Relaxed point defects in AsAl18N17 (Fmm2)

Each is one defect in a periodic cell, named by the atoms that it adds and removes. Nearby atoms may have rearranged, and its site needn't be the most stable one. Unless it was free, the lattice is the bulk crystal's, which may come from another functional.

One N vacancy (Al36As2N33, net moment 1 μB), relaxed in r2SCAN:
71
Lattice="0 0 -8.8631 9.4104 0 13.2947 -18.8208 -9.4351 -39.884" pbc="T T T"
Al -14.058 -7.821 -37.612
N -12.582 -7.791 -34.29
Al -14.187 -7.846 -33.298
Al -11.03 -7.839 -33.181
N -11.022 -6.265 -32.137
N -9.408 -7.754 -30.063
N -12.552 -7.764 -29.946
Al -10.949 -7.577 -28.988
Al -7.852 -7.59 -29.014
N -10.959 -6.191 -27.71
N -7.858 -6.215 -27.718
Al -9.41 -6.303 -26.594
Al -6.296 -6.314 -26.587
N -9.416 -4.737 -25.502
N -6.228 -7.785 -25.359
N -9.405 -7.772 -25.322
Al -7.842 -4.75 -24.407
Al -7.807 -7.823 -24.298
N -7.82 -6.242 -23.272
N -4.656 -6.234 -23.269
Al -9.419 -6.202 -22.252
Al -6.237 -6.214 -22.222
N -6.276 -7.774 -21.174
N -6.272 -4.699 -21.07
Al -7.842 -4.685 -19.976
Al -4.709 -4.734 -19.971
N -4.76 -6.315 -18.855
N -4.656 -3.201 -18.838
Al -3.187 -6.252 -17.769
Al -6.237 -3.221 -17.79
N -6.272 -4.736 -16.638
N -3.146 -4.711 -16.636
Al -4.709 -4.701 -15.54
Al -1.579 -4.673 -15.542
N -1.612 -3.17 -14.411
N -4.76 -3.12 -14.423
Al -0.009 -3.233 -13.389
Al -3.112 -6.272 -13.305
Al -3.187 -3.183 -13.337
N -3.146 -4.724 -12.204
N -3.142 -1.671 -12.22
Al -1.539 -1.858 -11.261
Al -1.579 -4.762 -11.111
N -1.549 -3.244 -9.984
N 1.553 -3.221 -9.991
Al -3.112 -3.163 -8.874
Al 0 -3.132 -8.867
Al 0.087 0 -8.433
N -0.005 -4.698 -7.776
N -3.172 -1.644 -7.701
N 0.005 -1.663 -7.596
Al -1.62 -1.596 -6.592
Al 1.604 -1.612 -6.572
N 1.591 -3.193 -5.546
N 1.535 0 -5.534
Al 3.083 0 -4.434
N 0.002 -1.681 -3.474
N 3.134 -1.661 -3.448
Al 1.559 -1.845 -2.425
Al 4.634 -1.589 -2.277
As 1.809 0 -1.11
Al 3.114 -3.121 0.003
Al 6.259 0 0.115
Al 3.553 0 0.344
N 3.183 -1.651 1.23
Al 4.763 -1.614 2.272
N 4.626 0 3.342
As 7.839 0 3.326
Al 5.992 0 4.661
N 7.779 0 7.781
Al 9.381 0 8.854
